Relaxed structures from a DFT study of AlEt3 adsorbed on Si(100)-(2×1), with one Cl on each dimer atom

They can include metastable forms and reference structures, such as a clean host or a free molecule. Learned potentials proposed many of the starting structures, and made any amorphous part.

A slab (AlC6Cl8H31Si56), relaxed in r2SCAN+rVV10 with the first 32 atoms held:
102
Lattice="10.8715 0 0 0 10.8715 0 0 0 32" pbc="T T F"
H 0.805 0.805 5.004
H 6.24 0.804 5
H 1.913 1.913 5.004
H 7.35 1.914 5
H 3.523 3.523 5.004
H 8.958 3.522 5
H 4.63 4.63 5.004
H 10.068 4.632 5
H 0.804 6.24 5
H 6.241 6.241 5.004
H 7.348 7.348 5.004
H 1.914 7.35 5
H 3.522 8.958 5
H 8.959 8.959 5.004
H 4.632 10.068 5
H 10.066 10.066 5.004
Si 0 0 5.927
Si 5.436 0 5.927
Si 2.718 2.718 5.927
Si 8.154 2.718 5.927
Si 0 5.436 5.927
Si 5.436 5.436 5.927
Si 2.718 8.154 5.927
Si 8.154 8.154 5.927
Si 4.077 1.359 7.286
Si 9.513 1.359 7.286
Si 1.359 4.077 7.286
Si 6.795 4.077 7.286
Si 4.077 6.795 7.286
Si 9.513 6.795 7.286
Si 1.359 9.513 7.286
Si 6.795 9.513 7.286
Si 8.132 0.022 8.644
Si 5.458 2.695 8.642
Si 10.85 2.74 8.644
Si 8.176 5.414 8.641
Si 2.696 5.457 8.643
Si 0.021 8.132 8.643
Si 5.414 8.176 8.644
Si 2.74 10.85 8.642
Si 1.358 1.357 9.923
Si 4.078 4.076 9.921
Si 6.799 6.796 9.921
Si 9.513 9.512 9.924
Si 6.795 1.359 10.078
Si 9.511 4.077 10.078
Si 1.358 6.795 10.076
Si 4.077 9.516 10.078
Si 2.72 2.715 11.242
Si 5.442 5.434 11.238
Si 8.155 8.153 11.248
Si 0 10.87 11.246
Si 5.436 0.002 11.477
Si 8.153 2.718 11.477
Si 10.868 5.438 11.473
Si 2.715 8.157 11.471
Si 9.578 1.292 12.726
Si 4.01 1.426 12.731
Si 1.418 4.004 12.715
Si 6.729 4.145 12.728
Si 4.149 6.735 12.709
Si 9.447 6.861 12.732
Si 6.86 9.447 12.726
Si 1.291 9.577 12.73
Si 2.216 0.499 13.945
Si 0.503 2.211 13.942
Si 4.931 3.226 13.943
Si 3.22 4.937 13.903
Si 7.651 5.939 13.946
Si 5.94 7.649 13.938
Si 10.366 8.659 13.949
Si 8.654 10.37 13.942
Cl 2.645 5.551 15.807
Cl 8.149 0 15.873
Cl 5.419 2.749 15.883
Cl 10.87 2.725 15.868
Cl 8.139 5.451 15.883
Cl 5.442 8.13 15.874
Cl 10.849 8.169 15.887
Cl 2.721 10.857 15.871
H 2.701 2.582 17.338
H 0.097 5.345 17.349
H 5.341 5.395 17.716
C 2.763 2.812 18.41
C 0.142 5.482 18.432
H 1.74 6.951 18.433
Al 3.048 4.753 18.578
H 4.332 7.602 18.569
H 4.841 2.179 18.692
C 4.872 5.486 18.706
H 10.213 6.18 18.698
H 1.775 2.541 18.801
H 3.684 0.862 18.851
H 10.763 4.517 18.881
C 1.525 5.971 18.878
C 3.84 1.927 19.052
C 4.952 6.942 19.182
H 5.971 7.34 19.155
H 5.485 4.847 19.354
H 1.509 6.171 19.961
H 3.862 2.045 20.139
H 4.592 7.048 20.209

A slab (AlC6Cl8H31Si56), relaxed in r2SCAN+rVV10 with the first 32 atoms held:
102
Lattice="10.8715 0 0 0 10.8715 0 0 0 32" pbc="T T F"
H 0.805 0.805 5.004
H 6.24 0.804 5
H 1.913 1.913 5.004
H 7.35 1.914 5
H 3.523 3.523 5.004
H 8.958 3.522 5
H 4.63 4.63 5.004
H 10.068 4.632 5
H 0.804 6.24 5
H 6.241 6.241 5.004
H 7.348 7.348 5.004
H 1.914 7.35 5
H 3.522 8.958 5
H 8.959 8.959 5.004
H 4.632 10.068 5
H 10.066 10.066 5.004
Si 0 0 5.927
Si 5.436 0 5.927
Si 2.718 2.718 5.927
Si 8.154 2.718 5.927
Si 0 5.436 5.927
Si 5.436 5.436 5.927
Si 2.718 8.154 5.927
Si 8.154 8.154 5.927
Si 4.077 1.359 7.286
Si 9.513 1.359 7.286
Si 1.359 4.077 7.286
Si 6.795 4.077 7.286
Si 4.077 6.795 7.286
Si 9.513 6.795 7.286
Si 1.359 9.513 7.286
Si 6.795 9.513 7.286
Si 8.133 0.022 8.644
Si 5.459 2.695 8.642
Si 10.85 2.74 8.644
Si 8.177 5.414 8.64
Si 2.696 5.458 8.643
Si 0.021 8.133 8.643
Si 5.414 8.176 8.643
Si 2.739 10.851 8.642
Si 1.359 1.357 9.922
Si 4.079 4.076 9.921
Si 6.8 6.797 9.919
Si 9.513 9.513 9.926
Si 6.795 1.359 10.079
Si 9.51 4.077 10.077
Si 1.357 6.796 10.076
Si 4.076 9.515 10.076
Si 0.001 -0.001 11.248
Si 2.72 2.715 11.242
Si 5.444 5.434 11.236
Si 8.153 8.154 11.248
Si 5.435 0 11.476
Si 8.153 2.719 11.476
Si 10.866 5.44 11.472
Si 2.715 8.158 11.47
Si 9.577 1.293 12.726
Si 4.009 1.423 12.729
Si 1.415 4.007 12.714
Si 6.729 4.144 12.729
Si 4.15 6.734 12.704
Si 9.444 6.861 12.732
Si 6.857 9.446 12.728
Si 1.292 9.577 12.732
Si 2.215 0.501 13.947
Si 0.505 2.212 13.937
Si 4.928 3.222 13.94
Si 3.222 4.934 13.894
Si 7.647 5.939 13.946
Si 5.935 7.649 13.943
Si 10.364 8.659 13.946
Si 8.653 10.371 13.941
Cl 2.733 5.554 15.813
Cl 2.702 0.008 15.884
Cl 8.153 0.009 15.871
Cl 0.021 2.732 15.868
Cl 5.389 2.752 15.887
Cl 8.139 5.44 15.88
Cl 5.425 8.142 15.874
Cl 10.848 8.169 15.884
H 10.789 5.418 17.307
H 2.628 7.983 17.452
H 2.647 2.765 17.741
C 0.093 5.348 18.39
H 4.218 6.32 18.534
C 2.763 7.931 18.536
H 10.272 3.282 18.633
H 4.848 3.685 18.698
H 8.977 4.468 18.745
Al 2.021 5.028 18.654
C 2.717 3.191 18.752
H 10.697 6.34 18.773
H 3.468 8.724 18.806
C 10.029 4.287 18.988
C 3.24 6.542 18.98
H 1.8 8.191 18.984
H 4.53 2.031 19.212
C 4.156 3.059 19.267
H 2.044 2.566 19.352
H 10.102 4.257 20.078
H 3.436 6.554 20.063
H 4.239 3.374 20.31

A slab (AlC6Cl8H31Si56), relaxed in r2SCAN+rVV10 with the first 32 atoms held:
102
Lattice="10.8715 0 0 0 10.8715 0 0 0 32" pbc="T T F"
H 0.805 0.805 5.004
H 6.24 0.804 5
H 1.913 1.913 5.004
H 7.35 1.914 5
H 3.523 3.523 5.004
H 8.958 3.522 5
H 4.63 4.63 5.004
H 10.068 4.632 5
H 0.804 6.24 5
H 6.241 6.241 5.004
H 7.348 7.348 5.004
H 1.914 7.35 5
H 3.522 8.958 5
H 8.959 8.959 5.004
H 4.632 10.068 5
H 10.066 10.066 5.004
Si 0 0 5.927
Si 5.436 0 5.927
Si 2.718 2.718 5.927
Si 8.154 2.718 5.927
Si 0 5.436 5.927
Si 5.436 5.436 5.927
Si 2.718 8.154 5.927
Si 8.154 8.154 5.927
Si 4.077 1.359 7.286
Si 9.513 1.359 7.286
Si 1.359 4.077 7.286
Si 6.795 4.077 7.286
Si 4.077 6.795 7.286
Si 9.513 6.795 7.286
Si 1.359 9.513 7.286
Si 6.795 9.513 7.286
Si 8.132 0.022 8.643
Si 5.459 2.695 8.643
Si 10.849 2.74 8.643
Si 8.175 5.414 8.643
Si 2.697 5.457 8.643
Si 0.021 8.133 8.643
Si 5.414 8.176 8.643
Si 2.74 10.849 8.642
Si 1.357 1.355 9.919
Si 4.077 4.075 9.921
Si 6.795 6.795 9.923
Si 9.511 9.512 9.924
Si 6.795 1.359 10.079
Si 9.511 4.077 10.078
Si 1.359 6.795 10.077
Si 4.077 9.514 10.078
Si -0.001 -0.001 11.246
Si 2.719 2.71 11.239
Si 5.437 5.433 11.243
Si 8.153 8.154 11.246
Si 5.436 0 11.477
Si 8.153 2.718 11.477
Si 10.87 5.437 11.472
Si 2.716 8.156 11.474
Si 9.579 1.294 12.728
Si 4.008 1.423 12.729
Si 1.421 4.002 12.712
Si 6.729 4.144 12.729
Si 4.146 6.733 12.719
Si 9.448 6.862 12.727
Si 6.86 9.447 12.729
Si 1.293 9.579 12.727
Si 2.215 0.5 13.947
Si 0.504 2.213 13.944
Si 4.934 3.218 13.944
Si 3.219 4.928 13.909
Si 7.655 5.939 13.943
Si 5.94 7.647 13.941
Si 10.368 8.659 13.942
Si 8.656 10.368 13.941
Cl 2.584 5.46 15.816
Cl 0.006 2.716 15.876
Cl 5.434 2.718 15.874
Cl 8.169 5.446 15.873
Cl 5.419 8.131 15.873
Cl 10.863 8.181 15.88
Cl 2.713 10.869 15.878
Cl 8.156 10.86 15.875
H 2.786 2.761 17.402
H 5.609 5.363 17.38
H 2.832 7.932 17.696
C 2.68 2.771 18.489
C 5.383 5.38 18.454
H 0.595 6.963 18.526
H 1.232 4.381 18.588
Al 3.443 5.652 18.641
H 1.978 1.971 18.746
C 2.715 7.485 18.693
H 5.662 4.381 18.809
H 6.018 7.449 18.777
H 3.654 2.49 18.901
H 7.326 6.287 18.946
C 2.225 4.145 18.992
C 6.259 6.443 19.131
C 1.25 7.588 19.139
H 0.863 8.611 19.085
H 3.347 8.106 19.342
H 2.07 4.104 20.081
H 6.121 6.45 20.215
H 1.122 7.251 20.171

A slab (AlC6Cl8H31Si56), relaxed in r2SCAN+rVV10 with the first 32 atoms held:
102
Lattice="10.8715 0 0 0 10.8715 0 0 0 32" pbc="T T F"
H 0.805 0.805 5.004
H 6.24 0.804 5
H 1.913 1.913 5.004
H 7.35 1.914 5
H 3.523 3.523 5.004
H 8.958 3.522 5
H 4.63 4.63 5.004
H 10.068 4.632 5
H 0.804 6.24 5
H 6.241 6.241 5.004
H 7.348 7.348 5.004
H 1.914 7.35 5
H 3.522 8.958 5
H 8.959 8.959 5.004
H 4.632 10.068 5
H 10.066 10.066 5.004
Si 0 0 5.927
Si 5.436 0 5.927
Si 2.718 2.718 5.927
Si 8.154 2.718 5.927
Si 0 5.436 5.927
Si 5.436 5.436 5.927
Si 2.718 8.154 5.927
Si 8.154 8.154 5.927
Si 4.077 1.359 7.286
Si 9.513 1.359 7.286
Si 1.359 4.077 7.286
Si 6.795 4.077 7.286
Si 4.077 6.795 7.286
Si 9.513 6.795 7.286
Si 1.359 9.513 7.286
Si 6.795 9.513 7.286
Si 8.132 0.022 8.644
Si 5.457 2.696 8.643
Si 10.85 2.74 8.644
Si 8.177 5.413 8.64
Si 2.696 5.457 8.644
Si 0.022 8.132 8.643
Si 5.413 8.177 8.643
Si 2.739 10.851 8.642
Si 1.361 1.36 9.925
Si 4.077 4.076 9.924
Si 6.796 6.793 9.917
Si 9.514 9.512 9.923
Si 6.794 1.36 10.078
Si 9.512 4.078 10.077
Si 1.359 6.795 10.078
Si 4.075 9.515 10.077
Si 0.002 -0.001 11.245
Si 5.439 5.436 11.241
Si 8.153 8.15 11.239
Si 2.72 2.717 11.25
Si 5.433 0.002 11.475
Si 8.151 2.721 11.474
Si 10.87 5.437 11.475
Si 2.717 8.155 11.474
Si 9.574 1.293 12.72
Si 4.015 1.427 12.737
Si 1.425 4.015 12.726
Si 6.727 4.145 12.728
Si 4.146 6.731 12.717
Si 9.444 6.86 12.726
Si 6.857 9.442 12.715
Si 1.291 9.575 12.73
Si 2.214 0.501 13.942
Si 0.507 2.208 13.925
Si 3.22 4.944 13.937
Si 7.651 5.938 13.945
Si 5.939 7.65 13.94
Si 10.361 8.658 13.94
Si 8.647 10.369 13.926
Si 4.932 3.229 13.951
Cl 8.107 0.017 15.842
Cl 2.667 0.04 15.899
Cl 0.019 2.704 15.877
Cl 5.442 2.744 15.883
Cl 8.155 5.429 15.874
Cl 2.708 5.495 15.851
Cl 5.434 8.159 15.869
Cl 10.851 8.165 15.875
H 8.385 2.554 17.398
H 2.718 2.991 17.427
H 10.043 10.29 17.804
H 1.495 9.448 18.372
C 8.39 2.673 18.484
C 2.726 3.079 18.515
H 10.208 3.858 18.574
H 7.695 3.487 18.717
H 3.761 3.275 18.811
H 2.144 3.972 18.763
C 10.483 10.474 18.791
H 2.742 0.944 18.895
Al 0.237 1.464 18.876
H 7.965 1.757 18.902
C 9.805 2.936 19.013
H 0.263 8.389 19.048
C 0.671 9.404 19.088
C 2.147 1.822 19.173
H 9.636 10.367 19.483
H 9.751 3.157 20.091
H 1.111 9.533 20.08
H 2.266 1.897 20.265

A slab (AlC6Cl8H31Si56), relaxed in r2SCAN+rVV10 with the first 32 atoms held:
102
Lattice="10.8715 0 0 0 10.8715 0 0 0 32" pbc="T T F"
H 0.805 0.805 5.004
H 6.24 0.804 5
H 1.913 1.913 5.004
H 7.35 1.914 5
H 3.523 3.523 5.004
H 8.958 3.522 5
H 4.63 4.63 5.004
H 10.068 4.632 5
H 0.804 6.24 5
H 6.241 6.241 5.004
H 7.348 7.348 5.004
H 1.914 7.35 5
H 3.522 8.958 5
H 8.959 8.959 5.004
H 4.632 10.068 5
H 10.066 10.066 5.004
Si 0 0 5.927
Si 5.436 0 5.927
Si 2.718 2.718 5.927
Si 8.154 2.718 5.927
Si 0 5.436 5.927
Si 5.436 5.436 5.927
Si 2.718 8.154 5.927
Si 8.154 8.154 5.927
Si 4.077 1.359 7.286
Si 9.513 1.359 7.286
Si 1.359 4.077 7.286
Si 6.795 4.077 7.286
Si 4.077 6.795 7.286
Si 9.513 6.795 7.286
Si 1.359 9.513 7.286
Si 6.795 9.513 7.286
Si 8.132 0.022 8.647
Si 5.459 2.695 8.646
Si 10.846 2.738 8.639
Si 8.173 5.414 8.643
Si 2.697 5.457 8.641
Si 0.02 8.134 8.643
Si 5.417 8.178 8.639
Si 2.741 10.852 8.643
Si 1.354 1.36 9.919
Si 4.077 4.078 9.923
Si 6.795 6.8 9.921
Si 9.512 9.512 9.93
Si 6.796 1.358 10.086
Si 9.498 4.059 10.073
Si 1.358 6.795 10.07
Si 4.095 9.527 10.073
Si 2.716 2.714 11.238
Si 5.442 5.438 11.241
Si 10.87 0.004 11.251
Si 8.149 8.155 11.254
Si 10.859 5.421 11.445
Si 2.733 8.164 11.444
Si 5.445 0.009 11.498
Si 8.143 2.71 11.499
Si 4.017 1.453 12.735
Si 1.404 4.01 12.7
Si 6.698 4.134 12.743
Si 4.145 6.749 12.7
Si 9.442 6.828 12.704
Si 1.323 9.58 12.7
Si 9.572 1.276 12.757
Si 6.877 9.453 12.761
Si 2.224 0.51 13.929
Si 0.506 2.214 13.933
Si 3.189 4.965 13.883
Si 7.639 5.931 13.936
Si 5.935 7.65 13.943
Si 10.436 8.588 13.884
Si 4.875 3.271 13.976
Si 8.738 10.288 13.967
H 6.031 0.929 15.513
H 7.248 2.216 15.466
C 5.224 2.919 15.792
Cl 2.692 5.481 15.826
Cl 0.116 8.043 15.792
Cl 2.742 0.046 15.876
Cl 0.01 2.72 15.871
Cl 8.105 5.426 15.888
Cl 5.429 8.152 15.877
C 6.325 1.885 15.953
Cl 8.506 10.526 16.001
H 4.274 2.576 16.227
H 5.484 3.871 16.267
H 6.561 1.689 17
H 2.148 3.494 17.812
H 5.031 5.553 17.758
H 1.503 1.136 18.495
H 6.561 3.65 18.547
C 2.345 3.123 18.825
C 5.343 5.438 18.799
Al 4.243 2.697 18.941
Cl 4.753 0.637 19.017
H 6.188 6.114 18.952
H 0.325 2.312 19.067
C 5.699 3.983 19.137
C 1.366 1.99 19.16
H 4.518 5.806 19.414
H 2.161 3.993 19.469
H 1.504 1.624 20.179
H 6.043 3.919 20.178

A slab (AlC6Cl8H31Si56), relaxed in r2SCAN+rVV10 with the first 32 atoms held:
102
Lattice="10.8715 0 0 0 10.8715 0 0 0 32" pbc="T T F"
H 0.805 0.805 5.004
H 6.24 0.804 5
H 1.913 1.913 5.004
H 7.35 1.914 5
H 3.523 3.523 5.004
H 8.958 3.522 5
H 4.63 4.63 5.004
H 10.068 4.632 5
H 0.804 6.24 5
H 6.241 6.241 5.004
H 7.348 7.348 5.004
H 1.914 7.35 5
H 3.522 8.958 5
H 8.959 8.959 5.004
H 4.632 10.068 5
H 10.066 10.066 5.004
Si 0 0 5.927
Si 5.436 0 5.927
Si 2.718 2.718 5.927
Si 8.154 2.718 5.927
Si 0 5.436 5.927
Si 5.436 5.436 5.927
Si 2.718 8.154 5.927
Si 8.154 8.154 5.927
Si 4.077 1.359 7.286
Si 9.513 1.359 7.286
Si 1.359 4.077 7.286
Si 6.795 4.077 7.286
Si 4.077 6.795 7.286
Si 9.513 6.795 7.286
Si 1.359 9.513 7.286
Si 6.795 9.513 7.286
Si 8.133 0.021 8.643
Si 5.455 2.699 8.64
Si 10.852 2.742 8.643
Si 8.179 5.415 8.64
Si 2.694 5.459 8.647
Si 0.023 8.131 8.645
Si 5.415 8.173 8.642
Si 2.737 10.848 8.641
Si 1.361 1.36 9.921
Si 4.075 4.076 9.925
Si 6.798 6.792 9.921
Si 9.515 9.512 9.925
Si 6.793 1.363 10.07
Si 9.527 4.094 10.076
Si 1.355 6.795 10.087
Si 4.061 9.498 10.071
Si 0.003 0.002 11.246
Si 2.711 2.721 11.247
Si 5.434 5.439 11.243
Si 8.162 8.145 11.246
Si 8.161 2.736 11.449
Si 5.417 10.867 11.442
Si 0.01 5.441 11.503
Si 2.711 8.143 11.495
Si 9.577 1.322 12.7
Si 4.009 1.409 12.706
Si 6.742 4.145 12.708
Si 4.121 6.689 12.742
Si 6.839 9.452 12.683
Si 1.282 9.579 12.747
Si 1.457 4.025 12.753
Si 9.451 6.874 12.763
Si 2.21 0.512 13.939
Si 0.502 2.227 13.929
Si 4.964 3.187 13.9
Si 7.643 5.939 13.95
Si 5.931 7.648 13.888
Si 8.599 10.424 13.884
Si 3.27 4.879 14.014
Si 10.307 8.733 13.953
H 2.241 7.198 15.728
Cl 8.049 0.064 15.803
Cl 5.486 2.664 15.829
C 2.996 5.167 15.848
H 0.979 5.964 15.775
Cl 5.308 8.249 15.803
Cl 2.702 0.034 15.883
Cl 10.868 2.725 15.869
Cl 8.101 5.451 15.897
Cl 10.608 8.499 15.978
C 1.964 6.234 16.163
H 2.716 4.201 16.282
H 3.969 5.416 16.283
H 1.864 6.382 17.241
H 8.204 8.105 17.394
H 5.386 10.797 17.514
H 3.734 8.974 18.309
Al 5.986 7.861 18.531
C 7.923 8.088 18.453
C 5.055 10.685 18.55
H 4.235 0.521 18.7
Cl 5.276 5.853 18.654
H 8.112 10.249 18.734
H 8.384 7.173 18.847
C 4.641 9.242 18.865
H 9.596 9.367 19.056
H 5.881 0.141 19.185
C 8.508 9.322 19.153
H 4.345 9.162 19.92
H 8.28 9.332 20.221

The free adsorbate (AlC6H15), relaxed in r2SCAN+rVV10:
22
AlC6H15
Al 0.002 0 -0.022
C 0.912 -2.832 -0.082
C -0.313 -1.925 -0.244
H 0.676 -3.888 -0.239
H 1.703 -2.571 -0.789
H 1.346 -2.746 0.917
H -1.105 -2.233 0.452
H -0.764 -2.08 -1.234
C 1.967 2.181 0.463
C 1.827 0.669 0.25
H 1.414 2.515 1.344
H 3.006 2.493 0.597
H 1.57 2.744 -0.385
H 2.436 0.354 -0.609
H 2.274 0.127 1.095
C -2.891 0.646 -0.302
C -1.502 1.26 -0.09
H -2.944 0.083 -1.237
H -3.147 -0.053 0.497
H -3.683 1.4 -0.336
H -1.491 1.856 0.832
H -1.294 1.998 -0.878
